Relaxed structures: Fm-3m SrF2(111) on P63/mmc LaSeF(10-12)

6 cells of SrF2(111) on 2 of LaSeF(10-12), with [10-1] along [1-210]; the film is strained by +3.4% and +3.0% in the plane and −2.6% along its normal. The learned potential PET-MAD placed the film on the substrate, for up to three pairs of terminations. DFT then relaxed up to 6 Å on each side of the interface, with the rest of the substrate held and the rest of the film rigid, and the same atoms of each slab alone.

The interface (100 F, 28 La, 28 Se and 36 Sr atoms), relaxed in r2SCAN+rVV10:
192
Lattice="4.2054 0 0 0 21.9254 0 0 0 50.4" pbc="T T F"
F 2.107 9.999 6.632
F 2.107 20.962 6.632
Se 2.1 2.071 7.097
La 0 4.221 7.14
Se 2.1 13.034 7.097
La 0 15.184 7.14
Se 4.202 7.38 7.32
Se 4.202 18.342 7.32
F 2.102 5.147 7.564
La 0.004 10.403 7.584
F 2.102 16.109 7.564
La 0.004 21.366 7.584
F 0.003 1.192 9.395
La 2.103 6.835 9.414
F 0.003 12.155 9.395
La 2.103 17.798 9.414
Se 2.104 9.865 9.928
Se 2.104 20.828 9.928
Se 4.2 4.351 9.99
Se 4.2 15.313 9.99
La 2.106 1.96 10.366
La 2.106 12.922 10.366
F 0.003 7.522 10.457
F 0.003 18.485 10.457
F 2.103 3.621 12.216
La 0 9.102 12.216
F 2.103 14.584 12.216
La 0 20.065 12.216
Se 0 1.283 12.669
Se 2.103 6.765 12.669
Se 0 12.246 12.669
Se 2.103 17.728 12.669
La 0 4.428 13.123
F 2.103 9.909 13.123
La 0 15.39 13.123
F 2.103 20.872 13.123
La 2.103 0.559 14.938
F 0 6.041 14.938
La 2.103 11.522 14.938
F 0 17.003 14.938
Se 2.103 3.703 15.391
Se 0 9.185 15.391
Se 2.103 14.666 15.391
Se 0 20.147 15.391
F 0 1.366 15.845
La 2.103 6.847 15.845
F 0 12.329 15.845
La 2.103 17.81 15.845
La 0 2.979 17.659
F 2.103 8.46 17.659
La 0 13.942 17.659
F 2.103 19.423 17.659
Se 2.103 0.642 18.113
Se 0 6.123 18.113
Se 2.103 11.604 18.113
Se 0 17.086 18.113
F 2.103 3.786 18.567
La 0 9.267 18.567
F 2.103 14.748 18.567
La 0 20.23 18.567
La 2.081 5.443 20.386
F 4.14 10.819 20.386
La 2.124 16.406 20.386
F 0.066 21.782 20.386
Se 0.037 3.018 20.713
Se 4.168 13.98 20.713
Se 2.013 8.495 20.899
Se 2.193 19.458 20.898
La 2.186 0.581 21.365
F 4.163 6.166 21.408
La 2.02 11.544 21.366
F 0.042 17.13 21.408
F 2.196 2.28 23.161
F 2.01 13.242 23.162
La 3.912 7.881 23.297
La 0.298 18.845 23.298
Se 0.172 0.04 23.582
La 0.082 3.197 23.595
Se 4.035 11.003 23.581
La 4.124 14.16 23.595
Se 2.118 5.396 23.667
Se 2.088 16.357 23.666
F 1.747 8.467 24.293
F 2.462 19.429 24.294
F 3.652 7.411 25.765
F 0.558 18.374 25.765
F 0.655 3.419 25.86
F 3.552 14.384 25.861
F 2.907 0.081 26.655
F 1.304 11.045 26.652
Sr 3.232 5.062 26.817
Sr 1.345 8.652 26.757
Sr 0.982 16.024 26.817
Sr 2.867 19.614 26.758
Sr 0.819 1.134 26.88
Sr 3.391 12.098 26.88
F 1.172 6.123 27.539
F 3.041 17.085 27.539
F 2.927 2.701 27.595
F 3.404 9.629 27.62
F 1.283 13.663 27.594
F 0.807 20.59 27.62
F 0.981 1.263 29.29
F 3.208 5.006 29.257
F 1.155 8.547 29.27
F 3.231 12.226 29.29
F 1.005 15.968 29.257
F 3.056 19.509 29.271
Sr 3.108 2.506 30.032
Sr 3.214 9.785 30.049
Sr 1.102 13.469 30.032
Sr 0.997 20.748 30.049
Sr 1.084 6.171 30.057
Sr 3.127 17.134 30.058
F 3.157 0.066 30.819
F 1.054 3.72 30.819
F 3.157 7.374 30.819
F 1.054 11.029 30.819
F 3.157 14.683 30.819
F 1.054 18.337 30.819
F 3.158 2.504 32.513
F 1.055 6.158 32.513
F 3.158 9.812 32.513
F 1.055 13.466 32.513
F 3.158 17.12 32.513
F 1.055 20.775 32.513
Sr 3.157 0.067 33.289
Sr 1.054 3.722 33.289
Sr 3.157 7.376 33.289
Sr 1.054 11.03 33.289
Sr 3.157 14.684 33.289
Sr 1.054 18.338 33.289
F 1.054 1.284 34.066
F 3.157 4.938 34.066
F 1.054 8.592 34.066
F 3.157 12.247 34.066
F 1.054 15.901 34.066
F 3.157 19.555 34.066
F 3.158 0.067 35.76
F 1.055 3.722 35.76
F 3.158 7.376 35.76
F 1.055 11.03 35.76
F 3.158 14.684 35.76
F 1.055 18.339 35.76
Sr 1.054 1.285 36.536
Sr 3.157 4.94 36.536
Sr 1.054 8.594 36.536
Sr 3.157 12.248 36.536
Sr 1.054 15.902 36.536
Sr 3.157 19.557 36.536
F 3.157 2.502 37.313
F 1.054 6.156 37.313
F 3.157 9.81 37.313
F 1.054 13.465 37.313
F 3.157 17.119 37.313
F 1.054 20.773 37.313
F 1.055 1.286 39.007
F 3.158 4.94 39.007
F 1.055 8.594 39.007
F 3.158 12.248 39.007
F 1.055 15.902 39.007
F 3.158 19.557 39.007
Sr 3.151 2.503 39.784
Sr 1.049 6.157 39.784
Sr 3.151 9.811 39.784
Sr 1.049 13.466 39.784
Sr 3.151 17.12 39.784
Sr 1.049 20.774 39.784
F 3.157 0.066 40.566
F 1.054 3.72 40.566
F 3.157 7.375 40.566
F 1.054 11.029 40.566
F 3.157 14.683 40.566
F 1.054 18.337 40.566
F 3.159 2.5 42.231
F 1.056 6.154 42.231
F 3.159 9.808 42.231
F 1.056 13.463 42.231
F 3.159 17.117 42.231
F 1.056 20.771 42.231
Sr 3.157 0.062 43.01
Sr 1.055 3.716 43.01
Sr 3.157 7.37 43.01
Sr 1.055 11.024 43.01
Sr 3.157 14.679 43.01
Sr 1.055 18.333 43.01
F 1.057 1.28 43.754
F 3.16 4.934 43.754
F 1.057 8.588 43.754
F 3.16 12.242 43.754
F 1.057 15.896 43.754
F 3.16 19.551 43.754

The strained slab of Fm-3m SrF2(111) alone (72 F and 36 Sr atoms), relaxed in r2SCAN+rVV10:
108
Lattice="4.2054 0 0 0 21.9254 0 0 0 30.72" pbc="T T F"
F 3.161 0.064 6.519
F 1.058 3.715 6.519
F 3.161 7.371 6.522
F 1.057 11.027 6.52
F 3.159 14.678 6.521
F 1.057 18.333 6.522
Sr 1.056 1.279 7.263
Sr 3.159 4.931 7.264
Sr 1.055 8.586 7.264
Sr 3.156 12.243 7.263
Sr 1.054 15.894 7.264
Sr 3.157 19.548 7.264
F 3.161 2.497 8.044
F 1.056 6.149 8.044
F 3.158 9.804 8.043
F 1.056 13.46 8.045
F 3.16 17.111 8.043
F 1.058 20.766 8.043
F 1.058 1.277 9.706
F 3.16 4.93 9.706
F 1.056 8.584 9.706
F 3.159 12.24 9.706
F 1.056 15.893 9.706
F 3.16 19.547 9.706
Sr 3.158 2.493 10.491
Sr 1.054 6.147 10.49
Sr 3.156 9.802 10.49
Sr 1.054 13.456 10.491
Sr 3.157 17.11 10.49
Sr 1.055 20.765 10.49
F 3.158 0.057 11.266
F 1.056 3.712 11.266
F 3.158 7.366 11.266
F 1.056 11.02 11.266
F 3.158 14.674 11.266
F 1.056 18.329 11.266
F 3.159 2.495 12.961
F 1.056 6.149 12.961
F 3.159 9.804 12.961
F 1.056 13.458 12.961
F 3.159 17.112 12.961
F 1.056 20.766 12.961
Sr 3.158 0.059 13.737
Sr 1.056 3.713 13.737
Sr 3.158 7.367 13.737
Sr 1.056 11.022 13.737
Sr 3.158 14.676 13.737
Sr 1.056 18.33 13.737
F 1.056 1.276 14.513
F 3.158 4.93 14.513
F 1.056 8.584 14.513
F 3.158 12.238 14.513
F 1.056 15.893 14.513
F 3.158 19.547 14.513
F 3.159 0.059 16.207
F 1.056 3.713 16.207
F 3.159 7.367 16.207
F 1.056 11.022 16.207
F 3.159 14.676 16.207
F 1.056 18.33 16.207
Sr 1.056 1.277 16.983
Sr 3.158 4.931 16.983
Sr 1.056 8.585 16.983
Sr 3.158 12.24 16.983
Sr 1.056 15.894 16.983
Sr 3.158 19.548 16.983
F 3.158 2.494 17.76
F 1.056 6.148 17.76
F 3.158 9.802 17.76
F 1.056 13.456 17.76
F 3.158 17.111 17.76
F 1.056 20.765 17.76
F 1.056 1.277 19.454
F 3.159 4.931 19.454
F 1.056 8.586 19.454
F 3.159 12.24 19.454
F 1.056 15.894 19.454
F 3.159 19.548 19.454
Sr 3.152 2.494 20.231
Sr 1.05 6.149 20.231
Sr 3.152 9.803 20.231
Sr 1.05 13.457 20.231
Sr 3.152 17.111 20.231
Sr 1.05 20.766 20.231
F 3.158 0.058 21.013
F 1.056 3.712 21.013
F 3.158 7.366 21.013
F 1.056 11.021 21.013
F 3.158 14.675 21.013
F 1.056 18.329 21.013
F 3.16 2.491 22.678
F 1.058 6.146 22.678
F 3.16 9.8 22.678
F 1.058 13.454 22.678
F 3.16 17.108 22.678
F 1.058 20.763 22.678
Sr 3.158 0.053 23.457
Sr 1.056 3.708 23.457
Sr 3.158 7.362 23.457
Sr 1.056 11.016 23.457
Sr 3.158 14.67 23.457
Sr 1.056 18.325 23.457
F 1.058 1.271 24.201
F 3.161 4.925 24.201
F 1.058 8.58 24.201
F 3.161 12.234 24.201
F 1.058 15.888 24.201
F 3.161 19.542 24.201
